Relaxed structures from a DFT study of a Si dangling bond (backed by three C) near the interface of SiO2 on 4H-SiC(11-20)

They can include metastable forms and reference structures, such as a clean host or a free molecule. Learned potentials proposed many of the starting structures, and made any amorphous part.

A reaction's end (C80H5O57Si106, charge +1), relaxed in r2SCAN:
248
Lattice="10.6618 0 0 0 10.0772 0 0.455 0.5969 26.1351" pbc="T T T"
C 8.095 2.099 0.536
Si 2.79 0.143 0.598
C 2.799 2.07 0.553
C 4.545 7.067 0.649
Si 6.338 7.6 0.644
C 6.419 9.494 0.574
Si 8.12 0.195 0.702
Si 0.998 2.631 0.74
Si 4.558 5.183 0.705
C 10.043 7.217 0.726
C 1.076 9.507 0.741
Si 6.356 2.729 0.797
C 0.925 4.527 0.762
C 6.327 4.583 0.83
Si 9.915 5.351 0.767
Si 1.168 7.663 0.873
Si 5.441 0.055 2.103
Si 3.612 2.687 2.135
Si 9.037 2.733 2.128
Si 0.125 0.168 2.212
C 3.674 4.552 2.227
C 7.269 7.109 2.209
Si 3.707 7.695 2.237
Si 9.049 7.768 2.224
C 3.662 9.6 2.176
C 9.011 9.656 2.221
C 5.391 1.984 2.26
C 0.123 2.053 2.25
C 9.03 4.62 2.261
Si 1.895 5.163 2.277
Si 7.261 5.236 2.299
C 1.972 7.028 2.361
H 5.161 1.771 3.32
Si 2.797 0.159 3.739
C 2.797 2.06 3.724
C 8.162 2.088 3.717
C 6.352 9.618 3.7
Si 8.131 0.185 3.752
Si 1.009 2.681 3.789
C 1.016 4.561 3.811
C 6.357 4.603 3.812
Si 4.565 5.202 3.779
Si 9.913 5.216 3.804
C 4.609 7.097 3.764
C 9.913 7.116 3.776
Si 1.035 7.718 3.818
Si 6.379 7.726 3.758
C 1.026 9.609 3.753
Si 6.476 2.776 3.891
Si 0.138 0.167 5.307
Si 5.472 0.157 5.287
C 0.14 2.059 5.322
C 5.481 2.072 5.307
Si 3.681 2.696 5.294
Si 9.042 2.7 5.314
C 3.69 4.578 5.312
C 9.024 4.585 5.33
Si 1.912 5.207 5.338
C 1.923 7.102 5.341
C 7.255 7.116 5.305
Si 3.701 7.724 5.308
Si 9.03 7.738 5.316
C 3.693 9.618 5.282
C 9.014 9.63 5.293
Si 7.256 5.23 5.356
Si 2.803 0.169 6.838
Si 8.135 0.175 6.845
C 2.806 2.064 6.827
C 8.134 2.07 6.838
C 4.588 7.105 6.838
C 9.917 7.111 6.85
Si 6.361 7.732 6.85
C 1.025 9.619 6.845
C 6.357 9.621 6.827
Si 1.027 2.69 6.868
Si 6.361 2.694 6.879
C 1.028 4.577 6.869
C 6.358 4.582 6.867
Si 4.581 5.212 6.86
Si 9.918 5.216 6.869
Si 1.033 7.73 6.871
C 5.464 2.066 8.395
C 10.796 2.068 8.404
Si 3.686 2.689 8.382
Si 9.022 2.695 8.396
C 3.695 4.577 8.389
C 9.027 4.582 8.393
Si 1.919 5.21 8.411
Si 7.252 5.214 8.408
C 1.922 7.106 8.398
C 7.254 7.108 8.379
Si 3.698 7.727 8.382
Si 9.029 7.733 8.393
C 3.689 9.616 8.373
C 9.019 9.622 8.379
Si 5.464 10.248 8.384
Si 10.797 10.251 8.396
C 2.793 2.06 9.904
C 8.126 2.068 9.925
Si 6.35 2.69 9.949
C 1.034 4.579 9.945
C 6.364 4.579 9.937
Si 4.588 5.207 9.935
Si 9.921 5.213 9.932
C 4.594 7.1 9.901
C 9.925 7.107 9.922
Si 1.036 7.732 9.939
Si 6.369 7.731 9.922
C 1.017 9.624 9.932
C 6.35 9.62 9.918
Si 2.795 10.245 9.924
Si 8.128 10.25 9.925
Si 1.019 2.692 9.958
Si 3.673 2.682 11.444
C 7.282 7.107 11.445
Si 3.707 7.715 11.437
C 5.449 2.068 11.485
C 10.778 2.082 11.514
Si 9.008 2.694 11.471
C 3.7 4.564 11.465
C 9.038 4.582 11.46
Si 1.933 5.212 11.487
Si 7.261 5.21 11.475
C 1.932 7.106 11.463
Si 9.053 7.738 11.468
C 3.682 9.605 11.458
C 9.011 9.624 11.457
Si 5.446 10.253 11.464
Si 10.786 10.26 11.483
C 2.74 2.036 12.919
C 4.652 7.037 12.905
C 8.089 2.049 12.997
Si 6.335 2.69 13.049
C 6.382 4.572 13.025
Si 4.601 5.16 13.015
Si 9.954 5.233 12.981
C 9.956 7.116 13.009
Si 1.075 7.745 13.021
Si 6.386 7.74 12.963
C 1.001 9.621 13.015
C 6.308 9.631 12.993
Si 2.768 10.234 12.999
Si 8.087 10.229 12.996
Si 1.023 2.727 13.072
C 1.084 4.623 13.056
Si 3.57 2.594 14.449
Si 8.977 2.732 14.449
Si 3.858 7.68 14.407
C 9.04 4.612 14.486
Si 7.29 5.301 14.508
C 2.076 7.207 14.538
C 7.264 7.16 14.507
Si 9.023 7.703 14.54
C 3.723 9.522 14.489
C 8.99 9.559 14.475
Si 10.7 10.218 14.523
C 5.359 2.039 14.575
C 10.722 2.037 14.594
C 3.727 4.498 14.597
Si 1.994 5.327 14.611
Si 5.451 10.221 14.593
H 8.497 9.937 15.379
H 2.867 2.077 15.638
O 4.759 7.257 15.741
O 0.962 5.052 15.837
O 3.062 9.476 15.815
O 6.202 9.461 15.845
O 5.468 2.693 15.889
O 6.437 5.005 15.869
Si 10.017 5.311 15.929
O 9.703 6.922 15.862
O 0.562 9.465 15.874
O 8.445 2.338 15.965
O 0.335 2.429 16.002
Si 4.988 4.286 16.001
Si 6.295 7.814 15.982
Si 1.785 8.405 15.97
Si 9.676 2.798 16.95
O 9.598 4.418 17.23
O 4.352 4.616 17.435
O 6.939 7.47 17.435
O 1.661 7.596 17.352
O 9.664 2.043 18.343
Si 7.169 8.11 18.919
Si 4.551 4.266 18.991
Si 1.736 7.781 18.952
O 8.615 8.856 18.968
O 5.864 9.049 19.149
O 3.317 8.014 19.22
O 4.012 2.791 19.28
O 6.118 4.315 19.363
O 0.642 8.913 19.356
O 3.707 10.412 19.641
O 1.397 6.463 19.841
Si 9.302 2.089 19.912
O 3.74 5.293 19.913
Si 4.414 9.006 19.856
Si 9.841 9.193 19.995
Si 3.297 1.735 20.239
O 1.706 1.99 20.232
O 7.75 2.422 20.16
O 7.2 7.072 20.154
O 9.684 0.642 20.475
Si 6.875 3.679 20.645
O 10.152 3.192 20.728
Si 2.456 5.689 20.801
Si 0.979 2.968 21.291
O 7.749 4.841 21.331
O 1.727 4.391 21.416
O 9.728 8.37 21.377
O 4.61 8.623 21.415
Si 7.18 6.324 21.586
O 3.7 1.795 21.806
O 5.809 3.239 21.759
O 3.018 6.592 22.032
O 5.663 6.325 22.169
Si 4.417 7.34 22.375
Si 4.996 2.197 22.656
O 8.115 6.967 22.744
O 0.992 2.278 22.773
Si 8.992 8.321 22.8
O 5.89 0.902 22.965
O 7.993 9.549 23.121
Si 7.182 0.63 23.89
O 8.067 1.996 23.933
O 4.423 7.867 23.906
O 10.023 3.762 24.041
O 10.132 8.257 23.958
O 4.556 2.876 24.052
Si 0.843 3.115 24.139
O 2.213 4.002 24.324
O 7.556 4.518 24.454
Si 8.632 3.278 24.728
Si 3.629 3.657 25.093
Si 3.96 8.336 25.36
Si 10.304 8.968 25.385
O 6.468 10.437 25.355
O 4.314 5.078 25.523
Si 7.757 5.767 25.497
O 7.433 7.384 25.456
O 0.971 9.943 25.512
O 3.869 9.977 25.468
O 9.157 10.109 25.517
O 0.734 2.443 25.62
O 9.364 5.629 25.676
O 2.472 7.73 25.697
H 5.948 2.807 25.871
H 1.907 5.522 26.027

A reaction's end (C80H5O57Si106, charge +1), relaxed in r2SCAN:
248
Lattice="10.6618 0 0 0 10.0772 0 0.455 0.5969 26.1351" pbc="T T T"
C 8.101 2.108 0.517
Si 2.8 0.17 0.605
C 2.816 2.09 0.561
Si 4.448 5.23 0.624
C 4.539 7.095 0.632
C 6.417 9.523 0.609
Si 8.125 0.203 0.705
Si 1.01 2.639 0.748
Si 6.318 2.645 0.737
C 10.056 7.232 0.727
Si 6.331 7.637 0.66
C 1.085 9.526 0.742
C 0.94 4.538 0.759
C 6.284 4.548 0.811
Si 9.945 5.37 0.774
Si 1.179 7.685 0.875
H 5.825 4.626 1.813
Si 9.026 2.718 2.135
Si 5.444 0.149 2.161
Si 0.132 0.179 2.216
C 5.455 2.042 2.248
C 0.123 2.063 2.248
Si 3.686 2.672 2.165
C 3.684 4.568 2.201
C 7.279 7.116 2.208
Si 3.71 7.726 2.242
Si 9.067 7.789 2.224
C 3.672 9.626 2.179
C 9.018 9.666 2.221
C 9.071 4.617 2.261
Si 1.903 5.174 2.281
Si 7.375 5.277 2.378
C 1.981 7.042 2.36
Si 2.803 0.176 3.742
C 2.797 2.071 3.723
C 8.138 2.094 3.711
C 6.361 9.623 3.714
Si 8.134 0.2 3.757
Si 1.015 2.685 3.788
Si 6.359 2.68 3.778
C 1.029 4.567 3.811
C 6.366 4.586 3.79
Si 4.574 5.224 3.777
Si 9.936 5.223 3.82
C 4.614 7.114 3.76
C 9.92 7.123 3.774
Si 1.041 7.731 3.82
Si 6.38 7.745 3.77
C 1.03 9.619 3.754
Si 0.138 0.176 5.307
Si 5.468 0.175 5.285
C 0.133 2.067 5.316
C 5.47 2.07 5.303
Si 3.689 2.69 5.285
Si 9.023 2.699 5.293
C 3.697 4.582 5.301
C 9.025 4.588 5.324
Si 1.921 5.213 5.339
Si 7.252 5.22 5.347
C 1.927 7.108 5.339
C 7.257 7.113 5.302
Si 3.701 7.737 5.309
Si 9.03 7.744 5.317
C 3.692 9.624 5.281
C 9.018 9.633 5.292
Si 2.803 0.177 6.836
Si 8.133 0.181 6.842
C 2.802 2.072 6.822
C 8.131 2.075 6.829
C 4.589 7.11 6.833
C 9.918 7.114 6.847
Si 6.362 7.738 6.846
C 1.025 9.624 6.842
C 6.356 9.625 6.824
Si 1.023 2.694 6.862
Si 6.354 2.693 6.855
C 1.03 4.583 6.863
C 6.358 4.583 6.858
Si 4.584 5.216 6.853
Si 9.918 5.219 6.866
Si 1.034 7.736 6.87
C 5.464 2.071 8.386
C 10.794 2.074 8.398
Si 3.686 2.693 8.375
Si 9.019 2.697 8.386
C 3.695 4.582 8.382
C 9.026 4.586 8.387
Si 1.92 5.215 8.406
Si 7.251 5.217 8.399
C 1.923 7.111 8.394
C 7.254 7.112 8.375
Si 3.698 7.733 8.378
Si 9.029 7.738 8.389
C 3.689 9.621 8.37
C 9.018 9.626 8.375
Si 5.464 10.254 8.379
Si 10.795 10.257 8.392
C 2.793 2.066 9.899
C 8.125 2.073 9.919
Si 6.349 2.694 9.94
C 1.034 4.584 9.94
C 6.364 4.583 9.93
Si 4.588 5.211 9.928
Si 9.921 5.217 9.926
C 4.594 7.105 9.897
C 9.925 7.112 9.918
Si 1.035 7.737 9.934
Si 6.369 7.735 9.917
C 1.017 9.629 9.928
C 6.35 9.625 9.914
Si 2.795 10.25 9.919
Si 8.127 10.255 9.92
Si 1.018 2.697 9.952
Si 3.672 2.687 11.438
C 7.282 7.112 11.441
Si 3.706 7.72 11.432
C 5.449 2.073 11.479
C 10.778 2.087 11.509
Si 9.007 2.698 11.464
C 3.7 4.569 11.459
C 9.038 4.586 11.454
Si 1.933 5.217 11.482
Si 7.26 5.214 11.468
C 1.932 7.111 11.459
Si 9.053 7.742 11.463
C 3.681 9.61 11.454
C 9.01 9.629 11.453
Si 5.446 10.258 11.46
Si 10.786 10.265 11.478
C 2.74 2.041 12.915
C 4.651 7.043 12.901
C 8.088 2.054 12.992
Si 6.334 2.694 13.042
C 6.381 4.577 13.02
Si 4.6 5.165 13.009
Si 9.953 5.238 12.975
C 9.955 7.121 13.004
Si 6.385 7.746 12.957
Si 1.075 7.75 13.015
C 1.001 9.626 13.011
C 6.307 9.636 12.99
Si 2.767 10.239 12.995
Si 8.086 10.234 12.991
Si 1.022 2.732 13.067
C 1.084 4.628 13.051
Si 3.57 2.599 14.444
Si 8.976 2.738 14.442
Si 3.858 7.685 14.403
C 9.039 4.617 14.48
Si 7.289 5.306 14.502
C 2.075 7.212 14.534
C 7.263 7.165 14.503
Si 9.022 7.708 14.534
C 3.723 9.527 14.486
C 8.989 9.564 14.47
Si 10.698 10.224 14.518
C 5.359 2.045 14.57
C 10.72 2.042 14.589
C 3.726 4.504 14.593
Si 1.993 5.332 14.606
Si 5.451 10.226 14.589
H 8.496 9.943 15.374
H 2.867 2.083 15.634
O 4.759 7.262 15.738
O 0.961 5.058 15.832
O 3.061 9.48 15.813
O 6.201 9.466 15.842
O 5.468 2.699 15.885
O 6.436 5.011 15.864
Si 10.016 5.317 15.923
O 9.702 6.928 15.857
O 0.561 9.472 15.869
O 8.442 2.344 15.959
O 0.332 2.434 15.999
Si 4.988 4.291 15.995
Si 6.295 7.819 15.976
Si 1.783 8.41 15.964
Si 9.673 2.805 16.943
O 9.596 4.425 17.224
O 1.651 7.602 17.347
O 4.354 4.623 17.432
O 6.939 7.476 17.432
O 9.656 2.052 18.338
Si 1.726 7.783 18.945
Si 7.164 8.118 18.914
Si 4.548 4.275 18.988
O 8.608 8.869 18.97
O 5.856 9.053 19.143
O 3.309 8.011 19.214
O 4.008 2.799 19.279
O 6.113 4.326 19.369
O 0.635 8.916 19.357
O 3.686 10.415 19.601
O 1.388 6.465 19.837
Si 4.4 9.014 19.837
Si 9.299 2.102 19.907
O 3.735 5.301 19.91
Si 9.835 9.205 19.993
Si 3.287 1.734 20.221
O 1.699 1.999 20.23
O 7.748 2.436 20.164
O 7.2 7.082 20.154
O 9.684 0.655 20.472
Si 6.867 3.687 20.65
O 10.149 3.208 20.72
Si 2.451 5.697 20.796
Si 0.972 2.979 21.288
O 1.729 4.398 21.417
O 7.732 4.851 21.35
O 9.719 8.387 21.379
O 4.593 8.647 21.402
Si 7.172 6.341 21.588
O 3.7 1.764 21.785
O 5.799 3.233 21.757
O 3.009 6.608 22.025
O 5.653 6.352 22.168
Si 4.405 7.364 22.363
Si 4.984 2.184 22.643
O 0.969 2.291 22.773
O 8.104 6.986 22.752
Si 8.987 8.339 22.804
O 5.883 0.899 22.978
O 7.996 9.57 23.133
Si 7.177 0.647 23.905
O 8.045 2.027 23.932
O 4.415 7.899 23.893
O 4.519 2.871 24.025
O 10.13 8.264 23.961
Si 0.824 3.126 24.141
O 10.007 3.786 24.053
O 2.192 4.012 24.317
O 7.545 4.555 24.51
Si 8.626 3.289 24.75
Si 3.604 3.645 25.077
Si 3.954 8.381 25.342
Si 10.312 8.983 25.385
O 6.47 10.45 25.374
O 4.277 5.1 25.451
Si 7.773 5.822 25.506
O 7.423 7.412 25.469
O 0.974 9.961 25.513
O 3.866 10.014 25.458
O 9.153 10.111 25.518
O 0.736 2.457 25.624
H 5.996 2.836 25.706
O 9.359 5.654 25.708
O 2.478 7.753 25.692
H 1.921 5.531 26.023

A reaction's end (C80H5O57Si106, charge +1), relaxed in r2SCAN:
248
Lattice="10.6618 0 0 0 10.0772 0 0.455 0.5969 26.1351" pbc="T T T"
C 8.104 2.14 0.508
Si 2.796 0.198 0.637
C 2.824 2.107 0.578
C 6.407 9.531 0.643
Si 8.122 0.244 0.695
Si 4.569 5.198 0.718
C 4.545 7.091 0.656
C 10.04 7.251 0.72
Si 6.341 7.621 0.666
C 1.087 9.542 0.725
Si 1.013 2.667 0.758
Si 6.331 2.751 0.766
C 0.931 4.563 0.763
C 6.336 4.62 0.804
Si 9.915 5.378 0.772
Si 1.161 7.699 0.88
Si 9.021 2.758 2.137
Si 0.128 0.202 2.217
Si 5.43 0.188 2.189
C 0.119 2.084 2.249
Si 3.691 2.698 2.189
C 3.679 4.578 2.233
C 7.266 7.133 2.213
Si 9.044 7.795 2.226
C 3.665 9.642 2.191
C 9.008 9.685 2.202
C 5.459 2.067 2.251
C 9.025 4.648 2.255
Si 1.904 5.188 2.282
Si 7.247 5.245 2.305
Si 3.709 7.734 2.253
C 1.974 7.061 2.355
C 2.79 2.085 3.734
C 8.131 2.115 3.709
C 6.354 9.641 3.717
Si 2.791 0.195 3.755
Si 8.127 0.224 3.753
Si 1.009 2.708 3.793
Si 6.35 2.711 3.786
C 1.013 4.589 3.808
C 6.346 4.599 3.805
Si 4.573 5.224 3.783
Si 9.906 5.239 3.803
C 4.606 7.125 3.767
C 9.909 7.142 3.771
Si 1.029 7.745 3.82
Si 6.373 7.756 3.766
C 1.02 9.635 3.753
Si 0.128 0.196 5.308
Si 5.459 0.195 5.29
C 0.126 2.086 5.317
C 5.461 2.087 5.309
Si 3.681 2.71 5.295
Si 9.015 2.721 5.292
C 3.684 4.6 5.311
C 9.015 4.608 5.322
Si 1.909 5.229 5.338
Si 7.239 5.234 5.336
C 1.917 7.125 5.338
C 7.248 7.131 5.302
Si 3.694 7.75 5.311
Si 9.019 7.76 5.314
C 3.684 9.639 5.286
C 9.009 9.652 5.287
Si 2.794 0.194 6.84
Si 8.124 0.2 6.839
C 2.792 2.088 6.829
C 8.123 2.093 6.83
C 4.58 7.127 6.837
C 9.909 7.133 6.845
Si 6.355 7.753 6.845
C 1.016 9.642 6.843
C 6.348 9.642 6.826
Si 1.015 2.713 6.864
Si 6.347 2.713 6.857
C 1.019 4.601 6.865
C 6.35 4.602 6.861
Si 4.575 5.232 6.856
Si 9.907 5.236 6.861
Si 1.024 7.754 6.868
Si 5.457 0.195 8.38
Si 10.787 0.198 8.392
C 5.456 2.089 8.39
C 10.786 2.092 8.401
Si 3.678 2.711 8.378
Si 9.011 2.717 8.386
C 3.686 4.6 8.387
C 9.018 4.605 8.388
Si 1.912 5.233 8.406
Si 7.243 5.234 8.398
C 1.915 7.129 8.394
C 7.246 7.13 8.376
Si 3.69 7.75 8.378
Si 9.02 7.756 8.388
C 3.681 9.639 8.373
C 9.01 9.645 8.374
C 2.785 2.084 9.903
C 8.117 2.091 9.921
Si 6.341 2.713 9.941
C 1.025 4.603 9.942
C 6.356 4.602 9.933
Si 4.58 5.23 9.93
Si 9.913 5.235 9.925
C 4.587 7.123 9.899
C 9.918 7.13 9.918
Si 1.027 7.756 9.934
Si 6.361 7.754 9.916
C 1.009 9.647 9.93
C 6.342 9.643 9.916
Si 2.787 10.268 9.92
Si 8.12 10.273 9.92
Si 1.011 2.715 9.953
Si 3.665 2.705 11.44
C 7.275 7.13 11.442
Si 3.7 7.739 11.432
C 5.442 2.092 11.482
C 10.77 2.106 11.512
Si 9 2.717 11.465
C 3.692 4.588 11.462
C 9.03 4.605 11.456
Si 1.926 5.236 11.482
Si 7.253 5.233 11.468
C 1.924 7.13 11.46
Si 9.046 7.761 11.462
C 3.674 9.629 11.456
C 9.003 9.648 11.454
Si 5.439 10.277 11.46
Si 10.779 10.284 11.479
C 2.733 2.06 12.918
C 4.645 7.061 12.902
C 8.081 2.073 12.995
Si 6.327 2.714 13.043
C 6.374 4.596 13.022
Si 4.593 5.185 13.009
Si 9.946 5.257 12.975
C 9.948 7.139 13.005
Si 1.068 7.769 13.014
Si 6.379 7.765 12.956
C 0.994 9.645 13.014
C 6.301 9.656 12.991
Si 2.761 10.258 12.994
Si 8.08 10.253 12.991
Si 1.015 2.75 13.068
C 1.077 4.647 13.053
Si 3.563 2.618 14.446
Si 8.969 2.756 14.446
Si 3.853 7.705 14.401
C 9.032 4.636 14.484
Si 7.283 5.325 14.502
C 2.07 7.231 14.533
C 7.257 7.185 14.503
Si 9.017 7.728 14.533
C 3.718 9.547 14.485
C 8.983 9.584 14.472
Si 10.693 10.242 14.52
C 5.352 2.065 14.573
C 10.715 2.061 14.593
C 3.719 4.524 14.595
Si 1.986 5.351 14.606
Si 5.445 10.247 14.587
H 8.49 9.962 15.375
H 2.861 2.105 15.638
O 4.752 7.283 15.739
O 0.956 5.079 15.835
O 3.055 9.503 15.811
O 6.194 9.488 15.844
O 5.463 2.721 15.888
O 6.431 5.034 15.867
Si 10.01 5.338 15.923
O 9.695 6.949 15.86
O 0.554 9.487 15.874
O 8.438 2.364 15.966
O 0.329 2.453 16.004
Si 4.982 4.313 15.992
Si 6.288 7.84 15.972
Si 1.78 8.43 15.96
Si 9.67 2.828 16.945
O 9.593 4.447 17.228
O 1.668 7.62 17.345
O 4.353 4.648 17.434
O 6.93 7.503 17.433
O 9.657 2.081 18.346
Si 1.75 7.807 18.939
Si 7.171 8.148 18.907
Si 4.556 4.292 18.983
O 8.624 8.884 18.959
O 3.335 8.026 19.214
O 5.874 9.097 19.152
O 4.032 2.808 19.269
O 0.661 8.947 19.343
O 6.123 4.342 19.364
O 3.682 10.429 19.625
O 1.406 6.496 19.84
Si 4.417 9.037 19.844
Si 9.307 2.118 19.915
O 3.744 5.304 19.923
Si 9.857 9.222 19.974
O 7.198 7.115 20.15
Si 3.297 1.761 20.218
O 1.712 2.038 20.228
O 7.755 2.447 20.185
O 9.69 0.666 20.471
Si 6.883 3.716 20.644
O 10.154 3.215 20.742
Si 2.461 5.721 20.802
Si 0.985 3.005 21.299
O 7.755 4.882 21.324
O 1.724 4.433 21.425
O 9.756 8.39 21.355
O 4.614 8.667 21.411
Si 7.183 6.365 21.577
O 3.716 1.81 21.784
O 5.822 3.282 21.773
O 3.026 6.631 22.031
O 5.67 6.37 22.172
Si 4.422 7.382 22.369
Si 4.986 2.247 22.645
O 8.12 7.012 22.733
O 1.017 2.311 22.779
Si 9.022 8.343 22.775
O 5.89 0.944 22.977
O 8.014 9.59 23.064
Si 7.251 0.703 23.789
O 8.09 2.053 23.929
O 4.434 7.93 23.901
O 10.138 8.305 23.949
O 10.049 3.8 24.033
O 4.532 2.876 24.054
Si 0.867 3.155 24.145
O 2.234 4.044 24.325
O 7.588 4.578 24.425
Si 8.661 3.346 24.747
Si 3.637 3.688 25.115
H 5.395 10.4 25.26
O 6.429 10.48 25.33
Si 3.97 8.325 25.376
Si 10.283 9.003 25.39
O 4.324 5.114 25.518
Si 7.762 5.816 25.491
O 7.441 7.443 25.454
O 0.931 10.005 25.518
O 3.993 10.026 25.491
O 9.09 10.118 25.487
O 0.762 2.483 25.622
H 6.02 2.897 25.736
O 9.371 5.672 25.667
O 2.461 7.808 25.674
H 1.912 5.554 26.026

A reaction's end (C80H5O57Si106, charge +1), relaxed in r2SCAN:
248
Lattice="10.6618 0 0 0 10.0772 0 0.455 0.5969 26.1351" pbc="T T T"
C 8.091 2.091 0.478
Si 2.816 0.141 0.621
C 2.827 2.06 0.593
C 4.553 7.065 0.648
Si 6.337 7.62 0.64
C 6.424 9.518 0.61
Si 8.131 0.178 0.715
Si 1.024 2.627 0.748
Si 4.557 5.183 0.714
C 10.057 7.218 0.725
C 1.095 9.507 0.747
C 0.941 4.523 0.757
C 6.343 4.593 0.79
Si 9.933 5.353 0.762
Si 1.183 7.663 0.878
Si 6.496 2.801 0.961
Si 5.462 0.117 2.157
Si 0.14 0.161 2.218
C 0.13 2.048 2.247
C 5.458 2.021 2.198
Si 3.68 2.67 2.177
Si 9.055 2.737 2.17
C 3.691 4.546 2.234
C 7.272 7.112 2.2
Si 3.725 7.703 2.246
Si 9.06 7.766 2.223
C 3.687 9.609 2.192
C 9.027 9.654 2.225
C 9.039 4.621 2.254
Si 1.913 5.16 2.278
Si 7.27 5.24 2.317
C 1.989 7.028 2.362
Si 2.811 0.16 3.748
C 2.805 2.055 3.731
C 8.14 2.085 3.713
C 6.366 9.615 3.719
Si 8.139 0.185 3.76
Si 1.022 2.679 3.793
Si 6.369 2.69 3.797
C 1.025 4.559 3.807
C 6.357 4.572 3.799
Si 4.579 5.2 3.782
Si 9.923 5.216 3.806
C 4.618 7.096 3.768
C 9.921 7.114 3.773
Si 1.045 7.717 3.82
Si 6.383 7.729 3.763
C 1.037 9.607 3.756
Si 0.144 0.166 5.308
Si 5.47 0.16 5.286
C 0.138 2.058 5.316
C 5.466 2.056 5.295
Si 3.686 2.684 5.292
Si 9.03 2.695 5.3
C 3.695 4.572 5.311
C 9.027 4.581 5.322
Si 1.92 5.203 5.338
Si 7.252 5.211 5.339
C 1.928 7.098 5.341
C 7.26 7.105 5.3
Si 3.705 7.722 5.31
Si 9.033 7.733 5.315
C 3.696 9.611 5.287
C 9.022 9.625 5.294
Si 2.806 0.167 6.839
Si 8.136 0.173 6.842
C 2.804 2.062 6.827
C 8.133 2.068 6.83
C 4.592 7.101 6.837
C 9.921 7.108 6.847
Si 6.365 7.729 6.844
C 1.028 9.616 6.844
C 6.359 9.617 6.825
Si 1.026 2.688 6.864
Si 6.359 2.689 6.854
C 1.03 4.575 6.865
C 6.36 4.577 6.858
Si 4.585 5.207 6.857
Si 9.919 5.212 6.864
Si 1.036 7.728 6.87
C 5.466 2.066 8.383
C 10.796 2.068 8.399
Si 3.688 2.688 8.377
Si 9.021 2.693 8.388
C 3.697 4.577 8.387
C 9.028 4.581 8.388
Si 1.922 5.21 8.407
Si 7.253 5.212 8.399
C 1.925 7.106 8.396
C 7.256 7.106 8.375
Si 3.701 7.727 8.379
Si 9.031 7.732 8.39
C 3.692 9.615 8.373
C 9.021 9.621 8.376
Si 5.467 10.247 8.378
Si 10.798 10.251 8.392
C 2.795 2.062 9.901
C 8.127 2.07 9.92
Si 6.352 2.692 9.938
C 1.036 4.581 9.942
C 6.366 4.58 9.932
Si 4.59 5.208 9.932
Si 9.923 5.214 9.927
C 4.597 7.102 9.899
C 9.928 7.109 9.919
Si 1.038 7.734 9.935
Si 6.371 7.732 9.918
C 1.02 9.626 9.928
C 6.353 9.622 9.914
Si 2.798 10.246 9.919
Si 8.13 10.252 9.92
Si 1.021 2.694 9.952
Si 3.675 2.686 11.439
C 7.284 7.111 11.443
Si 3.709 7.719 11.434
C 5.452 2.073 11.478
C 10.78 2.087 11.507
Si 9.01 2.698 11.465
C 3.702 4.568 11.464
C 9.04 4.585 11.457
Si 1.935 5.216 11.484
Si 7.262 5.214 11.471
C 1.934 7.11 11.461
Si 9.055 7.741 11.464
C 3.684 9.609 11.454
C 9.013 9.628 11.453
Si 5.448 10.257 11.458
Si 10.788 10.264 11.476
C 2.743 2.043 12.916
C 4.653 7.043 12.904
C 8.09 2.055 12.994
Si 6.337 2.697 13.041
C 6.383 4.579 13.024
Si 4.602 5.166 13.014
Si 9.954 5.239 12.978
C 9.957 7.122 13.007
Si 6.388 7.746 12.959
Si 1.077 7.752 13.017
C 1.004 9.628 13.008
C 6.31 9.637 12.988
Si 2.77 10.241 12.992
Si 8.088 10.235 12.99
Si 1.026 2.734 13.062
C 1.086 4.631 13.054
Si 3.572 2.602 14.446
Si 8.98 2.74 14.445
Si 3.86 7.69 14.404
C 9.04 4.62 14.486
Si 7.289 5.309 14.508
C 2.077 7.218 14.538
C 7.264 7.17 14.507
Si 9.024 7.712 14.536
C 3.726 9.532 14.481
C 8.992 9.567 14.469
Si 10.7 10.23 14.51
C 5.361 2.049 14.568
C 10.726 2.048 14.579
C 3.728 4.507 14.601
Si 1.996 5.337 14.611
Si 5.453 10.232 14.582
H 8.501 9.948 15.373
H 2.873 2.084 15.637
O 4.76 7.272 15.741
O 0.965 5.07 15.838
O 3.066 9.494 15.807
O 6.203 9.478 15.838
O 5.479 2.7 15.882
O 6.438 5.018 15.873
Si 10.018 5.323 15.927
O 9.702 6.934 15.862
O 0.564 9.488 15.864
O 8.463 2.34 15.968
O 0.354 2.444 15.982
Si 4.992 4.29 16.005
Si 6.295 7.831 15.977
Si 1.786 8.429 15.962
Si 9.703 2.807 16.938
O 9.607 4.424 17.227
O 4.365 4.611 17.447
O 6.934 7.508 17.439
O 1.654 7.647 17.358
O 9.732 2.051 18.333
Si 7.147 8.18 18.91
Si 4.525 4.316 19.017
Si 1.7 7.87 18.951
O 8.585 8.942 18.963
O 5.826 9.107 19.122
O 3.284 8.077 19.246
O 4.14 2.799 19.339
O 0.612 9.017 19.335
O 6.061 4.478 19.473
O 3.643 10.466 19.711
O 1.314 6.567 19.839
Si 9.3 2.15 19.881
O 3.585 5.287 19.872
Si 4.39 9.073 19.862
O 7.749 2.539 20.033
Si 9.812 9.27 19.992
O 1.764 2.178 20.243
O 7.205 7.154 20.155
Si 3.332 1.818 20.303
O 9.636 0.711 20.497
O 10.132 3.25 20.716
Si 6.888 3.745 20.656
Si 2.369 5.791 20.796
Si 0.953 3.082 21.303
O 7.766 4.906 21.34
O 9.719 8.432 21.369
O 4.645 8.708 21.417
O 1.598 4.552 21.491
Si 7.183 6.388 21.572
O 5.943 3.193 21.83
O 3.734 1.88 21.875
O 2.984 6.748 21.959
O 5.655 6.396 22.136
Si 4.41 7.418 22.352
H 4.34 4.661 22.489
H 3.639 4.494 22.64
Si 5.061 2.198 22.721
O 8.118 7.008 22.745
O 0.989 2.32 22.752
Si 9.008 8.351 22.805
O 5.909 0.865 22.99
O 8.012 9.562 23.175
Si 7.208 0.658 23.92
O 8.099 2.023 23.894
O 4.421 7.887 23.9
O 10.16 8.27 23.953
Si 0.872 3.11 24.148
O 10.063 3.79 24.054
O 4.702 2.803 24.191
O 2.282 3.933 24.335
O 7.574 4.542 24.428
Si 8.653 3.306 24.694
Si 3.684 3.611 25.137
O 7.438 7.407 25.447
Si 3.965 8.339 25.363
Si 10.325 8.973 25.386
O 6.499 10.589 25.416
O 4.343 5.056 25.533
Si 7.78 5.797 25.466
O 0.989 9.949 25.517
O 3.893 9.978 25.484
O 9.17 10.11 25.523
O 0.751 2.44 25.627
O 9.378 5.646 25.667
O 2.479 7.731 25.695
H 1.927 5.513 26.022
